Relaxed structures: C2/c ZrMo2O8(11-1) on P3221 SiO2(10-10)

1 cell of ZrMo2O8(11-1) on 2 of SiO2(10-10), with [1-10] along [1-21-3]; the film is strained by +4.5% and −4.9% in the plane and +0.7% along its normal. The learned potential PET-MAD placed the film on the substrate, for up to three pairs of terminations. DFT then relaxed up to 6 Å on each side of the interface, with the rest of the substrate held and the rest of the film rigid, and the same atoms of each slab alone.

The interface (16 Mo, 124 O, 30 Si and 8 Zr atoms), relaxed in r2SCAN+rVV10:
178
Lattice="4.874 5.3827 0 -4.874 5.3827 0 0 0 57.6" pbc="T T F"
O -0.401 4.505 7.094
O -0.401 9.888 7.094
Si -0.031 3.753 8.345
Si -0.031 9.136 8.345
O -0.739 2.419 8.887
O -0.739 7.802 8.887
O -3.799 4.196 9.441
O 1.075 4.196 9.441
O -2.746 6.56 10.031
O 2.128 6.56 10.031
Si -1.279 1.794 10.277
Si -1.279 7.177 10.277
Si -3.714 5.38 10.553
Si 1.16 5.38 10.553
O -0.319 0.599 10.783
O -0.319 5.982 10.783
O -1.312 2.972 11.379
O -1.312 8.355 11.379
O -3.178 4.76 11.936
O 1.696 4.76 11.936
Si -2.255 3.579 12.539
Si 2.619 3.579 12.539
O 1.676 2.396 13.103
O 1.676 7.778 13.103
O -1.33 4.193 13.704
O 3.544 4.193 13.704
O -0.345 1.19 14.272
O -0.345 6.573 14.272
Si 1.132 1.794 14.498
Si 1.132 7.177 14.498
Si -1.305 5.383 14.798
Si 3.569 5.383 14.798
O -2.782 5.987 15.024
O 2.092 5.987 15.024
O 1.107 2.984 15.592
O 1.107 8.367 15.592
O -0.762 4.779 16.191
O 4.112 4.779 16.191
Si 0.173 3.588 16.759
Si 0.173 8.971 16.759
O -0.762 2.398 17.327
O -0.762 7.781 17.327
O -3.767 4.193 17.925
O 1.107 4.193 17.925
O -2.782 6.573 18.493
O 2.092 6.573 18.493
Si -1.305 1.794 18.719
Si -1.305 7.177 18.719
Si -3.742 5.383 19.019
Si 1.132 5.383 19.019
O -0.345 0.604 19.245
O -0.345 5.987 19.245
O -1.33 2.984 19.814
O -1.33 8.367 19.814
O -3.199 4.779 20.412
O 1.675 4.779 20.412
Si -2.264 3.588 20.98
Si 2.61 3.588 20.98
O 1.675 2.398 21.548
O 1.675 7.781 21.548
O -1.33 4.193 22.146
O 3.544 4.193 22.146
O -0.345 1.19 22.714
O -0.345 6.573 22.714
Si 1.132 1.794 22.94
Si 1.132 7.177 22.94
Si -1.308 5.384 23.236
Si 3.567 5.378 23.244
O -2.785 5.986 23.468
O 2.091 5.986 23.471
O 1.126 8.38 24.024
O 1.122 2.983 24.052
O 4.084 4.718 24.624
O -0.766 4.765 24.616
Si 0.135 3.566 25.194
Si 0.151 8.92 25.19
O -0.789 2.332 25.689
O -0.677 7.631 25.73
O 1.006 9.516 26.412
O 0.945 4.151 26.461
O 2.694 5.968 27.017
O -2.123 5.906 27.1
Si -1.058 1.726 27.167
Si -1.06 7.106 27.215
Si -3.511 5.227 27.532
Si 1.407 5.202 27.578
O 0.281 1.015 27.724
O 0.286 6.394 27.899
O -1.618 8.397 28.015
O -1.434 2.996 28.11
O -3.421 4.438 28.965
O 1.466 4.528 29.078
O 2.451 6.754 29.688
Mo -2.325 3.185 29.803
Mo 2.607 2.919 29.897
O -1.342 6.748 29.854
Zr 0.511 6.052 30.394
O 1.168 2.295 30.503
O -1.031 4.092 30.527
O 1.049 8.111 31.008
O -1.358 9.069 31.226
O 1.714 5.4 31.944
O -1.159 1.895 32.046
O -0.662 6.468 32.225
O -3.228 4.926 32.459
Zr 0.071 8.67 32.812
Mo 2.836 6.253 33.037
Mo -2.003 5.842 33.367
O 4.047 5.003 33.621
O 1.462 7.383 33.753
O -1.437 7.773 34.074
O -1.275 4.63 34.279
O 1.332 4.187 34.402
O -3.338 6.521 34.631
O 3.447 6.946 34.934
O 0.878 9.3 35.035
Mo 2.117 3.049 35.357
Mo 2.061 8.054 35.672
Zr -0.042 0.288 35.824
O 3.314 4.087 36.166
O 0.752 2.379 36.52
O -1.662 3.541 36.695
O 1.227 7.077 36.773
O -1.62 6.974 37.304
O -3.614 5.132 37.389
O 3.72 6.29 37.571
O 1.155 4.587 37.913
Zr -0.369 2.999 38.262
Mo -2.462 6.005 38.406
Mo 2.349 5.618 38.732
O -1.289 4.753 39.048
O 1.03 1.732 39.147
O 2.918 7.502 39.474
O 3.133 4.483 39.694
O 0.794 9.233 39.808
O 1.013 6.223 40.029
O -1.963 6.62 40.353
O 0.343 3.592 40.454
Mo 1.582 8.106 40.776
Mo 1.525 2.346 41.091
Zr -0.578 5.345 41.243
O -2.095 3.762 41.585
O 0.217 7.436 41.939
O 2.676 3.216 42.113
O 0.691 1.369 42.192
O 2.719 6.648 42.722
O 0.725 4.806 42.807
O -1.689 5.965 42.989
O 0.62 9.643 43.332
Zr -0.905 8.056 43.681
Mo 1.877 5.679 43.825
Mo -3.06 5.292 44.15
O 3.05 4.428 44.467
O 0.495 6.789 44.566
O -2.491 7.176 44.893
O -2.254 4.155 45.082
O 0.321 3.595 45.265
O -4.38 5.922 45.439
O 2.46 6.398 45.711
O -0.17 8.662 45.836
Mo 1.132 2.461 46.199
Mo 1.068 7.471 46.499
Zr 3.805 5.07 46.594
O 2.259 3.524 47.098
O -0.2 1.831 47.35
O -2.643 2.943 47.529
O 0.24 6.416 47.519
O -2.63 6.149 48.069
O 0.097 9.778 48.187
O 2.82 5.844 48.347
Zr -1.257 2.45 49.067
O 0.027 3.951 49.071
Mo -3.599 5.283 49.178
Mo 1.585 4.922 49.465
O 0.182 1.117 50.012
O -2.589 4.004 49.974
O 2.522 3.837 50.349
O 1.288 6.246 50.5

The strained slab of C2/c ZrMo2O8(11-1) alone (16 Mo, 64 O and 8 Zr atoms), relaxed in r2SCAN+rVV10:
88
Lattice="4.874 5.3827 0 -4.874 5.3827 0 0 0 34.56" pbc="T T F"
O 2.615 7.532 6.513
O -3.547 4.523 6.722
O -1.154 7.204 7.042
O 1.611 4.297 7.092
Mo -2.588 3.437 7.58
Mo 2.631 3.023 7.889
O -1.025 4.403 7.967
Zr 0.295 5.856 7.977
O 1.087 7.852 8.693
O -1.066 9.304 8.866
O 1.69 2.157 9.026
O -1.188 1.915 9.529
O 1.691 5.39 9.507
O -0.752 6.48 9.709
O -3.207 4.77 9.913
Zr 0.114 8.634 10.445
Mo 2.855 6.243 10.547
Mo -2.11 5.864 10.829
O 4.074 5.03 11.199
O 1.46 7.307 11.341
O -1.443 7.762 11.622
O -1.319 4.736 11.792
O 1.32 4.181 11.955
O -3.405 6.538 12.087
O 3.454 6.941 12.468
O 0.885 9.295 12.569
Mo 2.124 3.044 12.891
Mo 2.068 8.05 13.206
Zr -0.035 0.283 13.358
O 3.321 4.083 13.7
O 0.759 2.374 14.054
O -1.655 3.536 14.228
O 1.234 7.072 14.307
O -1.613 6.969 14.837
O -3.607 5.127 14.922
O 3.727 6.285 15.105
O 1.162 4.582 15.447
Zr -0.362 2.994 15.796
Mo -2.455 6 15.94
Mo 2.356 5.613 16.266
O -1.282 4.748 16.582
O 1.037 1.727 16.681
O 2.926 7.497 17.008
O 3.14 4.478 17.228
O 0.801 9.229 17.342
O 1.02 6.218 17.563
O -1.956 6.616 17.887
O 0.35 3.587 17.988
Mo 1.589 8.101 18.309
Mo 1.532 2.341 18.625
Zr -0.571 5.34 18.777
O -2.088 3.757 19.118
O 0.224 7.431 19.473
O 2.683 3.211 19.647
O 0.698 1.364 19.725
O 0.732 4.801 20.341
O 2.726 6.644 20.256
O -1.682 5.96 20.523
O 0.627 9.639 20.866
Zr -0.898 8.051 21.215
Mo 1.884 5.674 21.358
Mo -3.054 5.287 21.684
O 3.057 4.423 22
O 0.502 6.784 22.1
O -2.484 7.171 22.427
O -2.247 4.15 22.616
O 0.328 3.59 22.799
O -4.373 5.917 22.973
O 2.467 6.393 23.245
O -0.163 8.658 23.37
Mo 1.139 2.456 23.733
Mo 1.075 7.466 24.032
Zr 3.812 5.066 24.128
O 2.266 3.519 24.631
O -0.193 1.826 24.884
O -2.636 2.938 25.063
O 0.247 6.411 25.053
O -2.623 6.144 25.603
O 0.104 9.773 25.721
O 2.827 5.839 25.881
Zr -1.25 2.445 26.6
O 0.035 3.946 26.605
Mo -3.592 5.278 26.711
Mo 1.593 4.918 26.999
O 0.189 1.113 27.545
O -2.582 3.999 27.508
O 2.529 3.833 27.882
O 1.295 6.241 28.034

The interface (16 Mo, 124 O, 30 Si and 8 Zr atoms), relaxed in r2SCAN+rVV10:
178
Lattice="4.874 5.3827 0 -4.874 5.3827 0 0 0 57.6" pbc="T T F"
O -0.401 4.505 7.234
O -0.401 9.888 7.234
Si -0.031 3.753 8.485
Si -0.031 9.136 8.485
O -0.739 2.419 9.027
O -0.739 7.802 9.027
O -3.799 4.196 9.581
O 1.075 4.196 9.581
O -2.746 6.56 10.171
O 2.128 6.56 10.171
Si -1.279 1.794 10.417
Si -1.279 7.177 10.417
Si -3.714 5.38 10.693
Si 1.16 5.38 10.693
O -0.319 0.599 10.923
O -0.319 5.982 10.923
O -1.312 2.972 11.519
O -1.312 8.355 11.519
O -3.178 4.76 12.076
O 1.696 4.76 12.076
Si -2.255 3.579 12.679
Si 2.619 3.579 12.679
O 1.676 2.396 13.244
O 1.676 7.778 13.244
O -1.33 4.193 13.844
O 3.544 4.193 13.844
O -0.345 1.19 14.412
O -0.345 6.573 14.412
Si 1.132 1.794 14.638
Si 1.132 7.177 14.638
Si -1.305 5.383 14.938
Si 3.569 5.383 14.938
O -2.782 5.987 15.164
O 2.092 5.987 15.164
O 1.107 2.984 15.733
O 1.107 8.367 15.733
O -0.762 4.779 16.331
O 4.112 4.779 16.331
Si 0.173 3.588 16.899
Si 0.173 8.971 16.899
O -0.762 2.398 17.467
O -0.762 7.781 17.467
O -3.767 4.193 18.065
O 1.107 4.193 18.065
O -2.782 6.573 18.633
O 2.092 6.573 18.633
Si -1.305 1.794 18.859
Si -1.305 7.177 18.859
Si -3.742 5.383 19.159
Si 1.132 5.383 19.159
O -0.345 0.604 19.385
O -0.345 5.987 19.385
O -1.33 2.984 19.954
O -1.33 8.367 19.954
O -3.199 4.779 20.552
O 1.675 4.779 20.552
Si -2.264 3.588 21.12
Si 2.61 3.588 21.12
O 1.675 2.398 21.688
O 1.675 7.781 21.688
O -1.33 4.193 22.286
O 3.544 4.193 22.286
O -0.345 1.19 22.854
O -0.345 6.573 22.854
Si 1.132 1.794 23.08
Si 1.132 7.177 23.08
Si -1.302 5.383 23.377
Si 3.575 5.374 23.38
O -2.781 5.984 23.604
O 2.098 5.983 23.578
O 1.107 2.961 24.204
O 1.103 8.335 24.203
O 4.103 4.73 24.76
O -0.726 4.801 24.761
Si 0.426 3.846 25.368
Si 0.223 8.999 25.377
O 1.567 4.76 26.059
O -0.614 7.824 26.142
O -3.675 4.346 26.404
O -0.203 2.976 26.532
O 2.648 6.919 27.105
Si 1.839 5.578 27.4
O -2.201 6.173 27.414
Si -0.891 7.067 27.535
Si -3.53 5.287 27.701
Si -0.853 2.151 27.755
O 0.093 0.853 27.953
O 0.405 6.121 28.032
O 2.548 4.689 28.545
O -0.85 8.018 28.843
O -3.425 4.311 28.988
O -1.118 3.012 29.053
O 1.552 2.362 29.765
Mo 2.539 3.639 30.139
O -1.267 5.623 30.067
Zr 0.339 6.851 30.265
Mo -2.212 4.168 30.432
O 1.359 4.974 30.757
O 2.056 7.623 31.027
O -0.762 8.409 31.162
O 4.227 5.978 31.328
O -3.229 4.759 31.641
O -0.851 3.55 31.773
O 2.07 3.162 32.157
O -0.217 6.306 32.317
Mo -1.428 1.65 32.372
Zr 0.644 4.429 32.963
Mo -1.421 7.54 32.991
O 2.257 5.971 33.165
O -0.156 2.208 33.636
O -2.593 6.542 33.841
O -0.619 8.383 34.222
O -2.722 3.057 34.44
O -0.728 4.899 34.525
O 1.686 3.74 34.707
O 4.251 5.444 35.05
Zr 0.902 1.649 35.398
Mo -1.88 4.026 35.543
Mo 3.057 4.413 35.868
O -3.053 5.277 36.184
O -0.498 2.916 36.284
O -2.386 7.911 36.611
O 2.273 5.548 36.831
O -0.262 6.18 36.945
O -0.481 9.191 37.166
O -2.379 3.41 37.489
O 0.189 1.056 37.59
Mo -1.05 7.308 37.912
Mo -0.993 2.302 38.227
Zr -3.764 4.686 38.379
O -2.246 6.269 38.721
O 0.315 7.978 39.075
O 2.73 6.815 39.25
O -0.159 3.279 39.328
O 2.688 3.382 39.859
O 4.682 5.225 39.944
O -2.652 4.066 40.126
O -0.087 5.77 40.468
Zr 1.437 7.357 40.817
Mo 3.53 4.352 40.961
Mo -1.281 4.738 41.287
O 2.356 5.603 41.603
O 0.038 8.624 41.702
O -1.851 2.854 42.029
O -2.066 5.874 42.249
O 0.274 1.123 42.363
O 0.055 4.133 42.584
O 3.03 3.736 42.908
O 0.725 6.765 43.009
Mo -0.514 2.251 43.331
Mo -0.458 8.011 43.646
Zr 1.645 5.012 43.798
O 3.163 6.595 44.14
O 0.851 2.921 44.494
O -1.609 7.141 44.668
O 0.376 8.988 44.747
O -1.651 3.713 45.252
O 0.362 5.55 45.41
O 2.755 4.306 45.522
O 0.42 0.74 45.771
Zr 1.901 2.244 46.263
Mo -0.78 4.623 46.385
Mo 4.179 4.985 46.561
O -1.987 5.852 47.031
O 0.497 3.493 47.137
O 0.71 9.558 47.501
O -1.51 8.47 47.599
O 3.41 6 47.657
O 0.723 6.726 48.12
O 1.1 1.48 48.412
O -1.46 3.893 48.451
Zr -3.02 5.047 48.922
Mo -0.328 7.793 48.894
Mo -0.051 2.78 49.201
O -1.425 6.695 49.751
O 0.643 9.012 49.925
O 0.932 3.815 50.093
O -0.898 1.864 50.344

The strained slab of C2/c ZrMo2O8(11-1) alone (16 Mo, 64 O and 8 Zr atoms), relaxed in r2SCAN+rVV10:
88
Lattice="4.874 5.3827 0 -4.874 5.3827 0 0 0 34.56" pbc="T T F"
O 3.417 4.696 6.504
O 1.511 2.825 6.822
O 1.867 8.459 6.977
O -0.93 5.361 7.153
Mo 2.536 3.852 7.675
Mo -2.023 4.274 8.021
Zr 0.674 7.021 7.965
O 1.451 5.214 8.429
O -0.927 8.125 8.45
O -3.046 5.364 8.805
O 4.012 6.114 9.161
O -0.831 3.602 9.317
O 1.814 7.903 9.387
O 2 3.183 9.745
O -0.326 6.219 9.872
Mo 3.248 7.092 10.294
Mo -1.572 7.441 10.484
Zr 0.638 4.452 10.644
O 2.155 5.914 11.069
O -0.223 2.352 11.369
O -2.695 6.511 11.485
O -0.715 8.371 11.608
O -2.735 3.072 12.135
O -0.741 4.915 12.22
O 1.673 3.756 12.402
O 4.239 5.46 12.745
Zr 0.889 1.665 13.094
Mo -1.892 4.042 13.238
Mo 3.044 4.428 13.563
O -3.066 5.293 13.88
O -0.511 2.932 13.979
O -2.399 7.927 14.306
O 2.26 5.564 14.526
O -0.275 6.196 14.64
O -0.493 9.206 14.861
O -2.392 3.426 15.184
O 0.177 1.072 15.285
Mo -1.062 7.323 15.607
Mo -1.006 2.318 15.922
Zr -3.777 4.702 16.075
O -2.259 6.285 16.416
O 0.303 7.994 16.771
O 2.717 6.831 16.945
O -0.172 3.295 17.023
O 2.675 3.398 17.554
O 4.669 5.24 17.639
O -2.665 4.082 17.821
O -0.1 5.786 18.164
Zr 1.425 7.373 18.512
Mo 3.517 4.368 18.656
Mo -1.294 4.754 18.982
O 2.344 5.619 19.298
O 0.025 8.64 19.397
O -1.863 2.87 19.724
O -2.078 5.889 19.945
O 0.261 1.139 20.058
O 0.042 4.149 20.279
O 3.018 3.752 20.603
O 0.712 6.78 20.704
Mo -0.527 2.266 21.026
Mo -0.47 8.026 21.341
Zr 1.633 5.028 21.493
O 3.151 6.611 21.835
O 0.838 2.937 22.189
O -1.621 7.157 22.363
O 0.364 9.004 22.442
O -1.664 3.729 22.947
O 0.35 5.566 23.105
O 2.743 4.322 23.218
O 0.408 0.756 23.466
Zr 1.889 2.26 23.958
Mo -0.792 4.639 24.08
Mo 4.166 5.001 24.256
O -2 5.867 24.726
O 0.484 3.509 24.832
O 0.697 9.574 25.196
O -1.523 8.486 25.294
O 3.397 6.016 25.352
O 0.71 6.742 25.815
O 1.087 1.495 26.107
O -1.473 3.909 26.146
Zr -3.033 5.062 26.617
Mo -0.34 7.809 26.589
Mo -0.064 2.795 26.896
O -1.437 6.711 27.446
O 0.63 9.028 27.621
O 0.919 3.831 27.788
O -0.911 1.88 28.04

The interface (16 Mo, 124 O, 30 Si and 8 Zr atoms), relaxed in r2SCAN+rVV10:
178
Lattice="4.874 5.3827 0 -4.874 5.3827 0 0 0 56" pbc="T T F"
O 0.984 3.945 6.643
O 0.984 9.328 6.643
O -2.121 6.143 6.881
O 2.752 6.143 6.881
Si -3.406 5.165 7.432
Si 1.468 5.165 7.432
Si -1.036 1.584 7.65
Si -1.036 6.967 7.65
O 0.406 1.032 7.738
O 0.406 6.415 7.738
O -1.316 2.802 8.594
O -1.316 8.185 8.594
O -2.904 4.863 8.996
O 1.97 4.863 8.996
Si -2.238 3.586 9.691
Si 2.636 3.586 9.691
O 1.626 2.47 10.266
O 1.626 7.852 10.266
O -1.302 4.16 10.878
O 3.572 4.16 10.878
O -0.342 1.18 11.401
O -0.342 6.563 11.401
Si 1.129 1.802 11.646
Si 1.129 7.185 11.646
Si -1.305 5.383 11.947
Si 3.569 5.383 11.947
O -2.782 5.987 12.172
O 2.092 5.987 12.172
O 1.107 2.984 12.741
O 1.107 8.367 12.741
O -0.762 4.779 13.339
O 4.112 4.779 13.339
Si 0.173 3.588 13.907
Si 0.173 8.971 13.907
O -0.762 2.398 14.475
O -0.762 7.781 14.475
O -3.767 4.193 15.073
O 1.107 4.193 15.073
O -2.782 6.573 15.642
O 2.092 6.573 15.642
Si -1.305 1.794 15.868
Si -1.305 7.177 15.868
Si -3.742 5.383 16.168
Si 1.132 5.383 16.168
O -0.345 0.604 16.394
O -0.345 5.987 16.394
O -1.33 2.984 16.962
O -1.33 8.367 16.962
O -3.199 4.779 17.56
O 1.675 4.779 17.56
Si -2.264 3.588 18.128
Si 2.61 3.588 18.128
O 1.675 2.398 18.696
O 1.675 7.781 18.696
O -1.33 4.193 19.294
O 3.544 4.193 19.294
O -0.345 1.19 19.863
O -0.345 6.573 19.863
Si 1.132 1.794 20.089
Si 1.132 7.177 20.089
Si -1.305 5.383 20.389
Si 3.569 5.383 20.389
O -2.782 5.987 20.615
O 2.092 5.987 20.615
O 1.107 2.984 21.183
O 1.107 8.367 21.183
O -0.745 4.788 21.78
O 4.131 4.794 21.78
Si 0.158 3.571 22.348
Si 0.139 8.941 22.336
O -0.811 2.399 22.884
O -0.852 7.794 22.872
O 1.051 4.12 23.575
O 1.031 9.439 23.577
O -2.842 6.464 23.738
O 2.057 6.519 23.919
Si -1.436 7.104 24.201
Si -1.366 1.751 24.25
Si -3.758 5.377 24.495
Si 1.099 5.398 24.57
O -0.354 0.597 24.777
O -0.386 6.001 24.757
O -1.493 2.864 25.408
O -1.746 8.134 25.403
O -3.003 4.993 25.863
O 1.762 4.937 25.975
Si -2.434 3.604 26.486
Si 2.367 3.569 26.572
O 1.09 8.096 26.787
O 1.117 2.752 27.221
O -1.358 9.143 27.721
O -1.612 3.88 27.829
O -0.189 6.106 28.059
Mo -0.048 7.871 28.255
O -3.644 5.603 28.471
O 3.62 6.707 28.472
Mo 0.365 1.754 28.632
Zr -1.726 5.244 29.274
O 1.01 8.382 29.458
O -1.538 7.291 29.719
O 0.735 2.269 30.291
O -0.216 4.646 30.522
O 1.887 6.399 30.977
O -2.885 5.365 31.055
O -0.666 9.359 31.294
Zr -2.256 7.631 31.611
Mo 0.791 5.423 31.775
Mo -4.278 4.799 32.203
O 1.768 3.991 32.377
O -0.687 6.489 32.435
O -3.668 6.695 32.942
O -0.942 3.114 33.148
O 1.277 8.928 33.098
O 4.134 5.494 33.455
O 1.17 5.925 33.736
O -1.398 8.279 33.837
Mo -0.159 2.028 34.159
Mo -0.216 7.033 34.474
Zr 2.555 4.649 34.626
O 1.038 3.066 34.968
O 3.35 6.74 35.322
O 0.935 7.903 35.496
O -1.05 6.056 35.575
O -3.896 5.953 36.105
O -1.016 9.493 36.191
O 1.444 5.269 36.373
O -1.121 3.565 36.715
Zr 2.228 7.361 37.064
Mo 0.136 10.366 37.208
Mo 0.073 4.597 37.534
O 3.628 6.094 37.949
O 1.309 9.115 37.85
O 0.642 6.481 38.276
O 0.857 3.462 38.496
O -1.482 8.212 38.61
O -1.263 5.202 38.831
O -4.239 5.599 39.155
O -1.933 2.571 39.256
Mo -0.695 7.085 39.578
Mo -0.751 1.325 39.893
Zr -2.854 4.324 40.045
O 0.502 8.123 40.387
O -2.059 6.415 40.741
O 0.4 2.194 40.915
O 3.289 5.73 40.993
O 0.442 5.627 41.524
O -1.552 3.785 41.609
O -3.966 4.944 41.791
O -1.657 8.623 42.134
Zr -3.181 7.035 42.483
Mo -0.4 4.658 42.627
Mo -0.463 9.654 42.952
O 0.773 3.407 43.269
O -1.782 5.768 43.368
O 0.107 0.773 43.695
O 0.344 8.517 43.884
O -1.955 2.574 44.067
O 3.091 4.901 44.241
O 0.184 5.377 44.513
O -2.447 7.641 44.639
Mo -1.144 1.44 45.001
Mo -1.209 6.45 45.301
Zr 1.528 4.049 45.396
O -0.018 2.503 45.9
O 2.398 6.193 46.153
O -2.037 5.394 46.321
O -0.046 7.305 46.331
O -0.032 10.511 46.871
O 2.695 3.375 46.989
O 0.543 4.823 47.149
O -2.249 2.93 47.873
Zr 1.341 6.812 47.869
Mo -1.002 9.645 47.98
Mo -0.691 3.901 48.267
O 2.779 5.479 48.813
O 0.009 8.366 48.776
O 0.245 2.816 49.15
O -0.988 5.225 49.302
